Relaxed structures: P6/mmm YB2(10-11) on P63/mmc Zr2InN(0001)

3 cells of YB2(10-11) on 5 of Zr2InN(0001), with [1-210] along [11-20]; the film is strained by −0.3% and −1.2% in the plane and +0.4% along its normal. The learned potential PET-MAD placed the film on the substrate, for up to three pairs of terminations. DFT then relaxed up to 6 Å on each side of the interface, with the rest of the substrate held and the rest of the film rigid, and the same atoms of each slab alone.

The interface (36 B, 10 In, 10 N, 18 Y and 20 Zr atoms), relaxed in r2SCAN+rVV10:
94
Lattice="3.2854 0 0 -1.6427 14.2261 0 0 0 40.32" pbc="T T F"
In -0.005 1.886 6.785
In 1.638 4.731 6.785
In -0.005 7.576 6.785
In 1.638 10.421 6.785
In -0.005 13.267 6.785
Zr 1.64 0.948 9.28
Zr -0.003 3.793 9.28
Zr 1.64 6.639 9.28
Zr -0.003 9.484 9.28
Zr 1.64 12.329 9.28
N 3.285 -0.001 10.501
N 1.642 2.845 10.501
N 0 5.69 10.501
N 1.642 8.535 10.501
N 0 11.38 10.501
Zr 0 1.897 11.772
Zr 1.643 4.742 11.772
Zr 0 7.587 11.772
Zr 1.643 10.433 11.772
Zr 0 13.278 11.772
In 1.643 0.948 14.24
In 0 3.794 14.24
In 1.643 6.639 14.24
In 0 9.484 14.24
In 1.643 12.329 14.24
Zr 1.645 4.73 16.628
Zr 0.001 1.854 16.747
Zr 0.002 7.639 16.678
Zr 0.001 13.278 16.746
Zr 1.644 10.422 16.752
N 0.001 5.684 17.793
N 1.643 2.836 17.898
N 1.644 8.556 17.944
N 0.001 0.014 18.046
N 0 11.325 17.975
Zr 1.645 6.586 19.045
Zr 0 3.861 19.125
Zr 1.642 12.29 19.163
Zr 1.643 0.957 19.364
Zr 0 9.498 19.406
B 1.643 4.958 20.875
B 0.001 5.566 20.993
B 1.643 10.166 21.354
B 1.643 0.745 21.786
Y 1.643 7.569 21.877
Y 0 12.335 21.92
Y 0.002 2.918 22.016
B 0.001 9.657 22.094
B 0.001 0.21 22.279
B 0 8.358 23.796
B 1.644 13.107 23.862
B 1.644 3.506 24.053
Y 0 5.666 24.061
Y 1.643 10.473 24.124
Y 1.643 0.972 24.261
B 1.643 7.799 24.535
B 0 12.551 24.589
B 0.001 3.034 24.712
B 1.643 6.68 26.075
B 0.001 11.434 26.107
B 0.001 1.953 26.184
Y 1.644 4.055 26.5
Y 0.001 8.797 26.5
Y 1.644 13.539 26.5
B 1.644 1.404 26.884
B 0.001 6.146 26.884
B 1.644 10.888 26.884
B 1.644 0.287 28.42
B 0.001 5.029 28.42
B 1.644 9.771 28.42
Y 0.001 2.378 28.803
Y 1.644 7.12 28.803
Y 0.001 11.862 28.803
B 1.644 4.464 29.177
B 0.001 9.206 29.177
B 1.644 13.948 29.177
B 1.642 3.345 30.765
B -0.001 8.087 30.765
B 1.642 12.829 30.765
Y 1.643 0.68 31.049
Y 0.001 5.422 31.049
Y 1.643 10.164 31.049
B 0 2.808 31.491
B 1.643 7.55 31.491
B 0 12.292 31.491
B 0 1.587 33.026
B 1.643 6.329 33.026
B 0 11.071 33.026
B 1.646 1.039 33.499
Y 1.643 3.684 33.548
B 0.004 5.781 33.499
Y 0 8.426 33.548
B 1.646 10.523 33.499
Y 1.643 13.168 33.548

The strained slab of P6/mmm YB2(10-11) alone (36 B and 18 Y atoms), relaxed in r2SCAN+rVV10:
54
Lattice="3.2854 0 0 -1.6427 14.2261 0 0 0 25.6" pbc="T T F"
Y 0.002 2.654 6.938
Y 1.645 7.396 6.938
Y 0.002 12.138 6.938
B 1.645 0.552 6.981
B 0.002 5.294 6.981
B 1.645 10.036 6.981
B 0.002 0.011 7.469
B 1.645 4.753 7.47
B 0.002 9.495 7.47
B 1.644 3.55 8.976
B 0.001 8.292 8.976
B 1.644 13.034 8.976
Y 1.644 0.965 9.405
Y 0.002 5.707 9.405
Y 1.644 10.45 9.405
B 0.001 3.029 9.719
B 1.644 7.771 9.719
B 0.001 12.513 9.719
B 0.002 1.923 11.278
B 1.645 6.666 11.278
B 0.002 11.408 11.278
Y 1.644 4.019 11.649
Y 0.001 8.761 11.649
Y 1.644 13.503 11.649
B 1.644 1.368 12.033
B 0.001 6.11 12.033
B 1.644 10.852 12.033
B 1.644 0.251 13.568
B 0.001 4.993 13.568
B 1.644 9.735 13.568
Y 0.001 2.342 13.952
Y 1.644 7.085 13.952
Y 0.001 11.827 13.952
B 1.644 4.428 14.326
B 0.002 9.17 14.326
B 1.644 13.912 14.326
B 1.642 3.309 15.914
B 0 8.051 15.914
B 1.642 12.793 15.914
Y 1.644 0.644 16.197
Y 0.001 5.386 16.197
Y 1.644 10.128 16.197
B 0.001 2.773 16.64
B 1.643 7.515 16.64
B 0.001 12.257 16.64
B 0 1.551 18.175
B 1.643 6.293 18.175
B 0 11.036 18.175
B 1.647 1.003 18.648
B 0.004 5.745 18.648
B 1.647 10.487 18.648
Y 1.643 3.648 18.697
Y 0.001 8.39 18.697
Y 1.643 13.132 18.697

The interface (36 B, 10 In, 10 N, 18 Y and 20 Zr atoms), relaxed in r2SCAN+rVV10:
94
Lattice="3.2854 0 0 -1.6427 14.2261 0 0 0 40.32" pbc="T T F"
Zr 0.009 1.895 6.909
Zr 1.652 4.74 6.909
Zr 0.009 7.585 6.909
Zr 1.652 10.43 6.909
Zr 0.009 13.276 6.909
N 0.006 -0.001 8.207
N 1.649 2.844 8.207
N 0.006 5.69 8.207
N 1.649 8.535 8.207
N 0.006 11.38 8.207
Zr 1.647 0.948 9.397
Zr 0.005 3.793 9.397
Zr 1.647 6.638 9.397
Zr 0.005 9.483 9.397
Zr 1.647 12.329 9.397
In 0 1.897 11.863
In 1.643 4.742 11.863
In 0 7.587 11.863
In 1.643 10.433 11.863
In 0 13.278 11.863
Zr 1.643 0.948 14.331
Zr 0 3.794 14.331
Zr 1.643 6.639 14.331
Zr 0 9.484 14.331
Zr 1.643 12.329 14.331
N 1.645 2.845 15.518
N 0.001 5.69 15.566
N 1.644 8.534 15.585
N 0.001 11.418 15.593
N -1.642 14.216 15.575
Zr 0.004 1.942 16.794
Zr 1.646 4.762 16.791
Zr 1.644 10.446 16.805
Zr 0.003 7.565 16.858
Zr 0.002 13.3 16.963
In 1.643 3.093 19.213
In 0 9.395 19.17
In -0.001 0.531 19.329
In 1.645 6.439 19.357
In 1.644 11.888 19.516
B 0 1.567 21.61
B 0 11.018 21.614
Y -0.001 4.277 21.679
B 1.643 6.378 21.707
Y 1.642 8.896 21.773
Y 0 13.671 21.78
B 1.642 2.13 22.207
B 1.642 11.584 22.204
B -0.002 6.869 22.366
B 1.642 3.261 23.686
B 1.642 12.743 23.707
B -0.001 7.993 23.77
Y -0.001 1.153 24.11
Y -0.001 10.608 24.117
Y 1.641 5.864 24.15
B -0.001 3.799 24.455
B 1.641 8.557 24.513
B 0 13.282 24.471
B 1.641 0.168 26.017
B -0.002 4.908 26.026
B 1.641 9.663 26.032
Y 1.641 2.821 26.397
Y -0.002 7.563 26.397
Y 1.641 12.305 26.397
B -0.002 0.729 26.781
B 1.641 5.471 26.781
B -0.002 10.213 26.781
B -0.002 1.847 28.317
B 1.641 6.589 28.317
B -0.002 11.331 28.317
Y -0.002 4.497 28.7
Y 1.641 9.239 28.7
Y -0.002 13.981 28.7
B 1.641 2.412 29.074
B -0.001 7.154 29.074
B 1.641 11.896 29.074
B 1.639 3.531 30.662
B -0.004 8.273 30.662
B 1.639 13.015 30.662
Y -0.002 1.454 30.946
Y 1.641 6.196 30.946
Y -0.002 10.938 30.946
B -0.002 4.067 31.388
B 1.64 8.809 31.388
B -0.002 13.551 31.388
B 1.64 0.546 32.923
B -0.003 5.288 32.923
B 1.64 10.03 32.923
B 0.001 1.095 33.396
Y 1.64 3.192 33.446
B 1.643 5.837 33.396
Y -0.003 7.934 33.446
B 0.001 10.579 33.396
Y 1.64 12.676 33.446
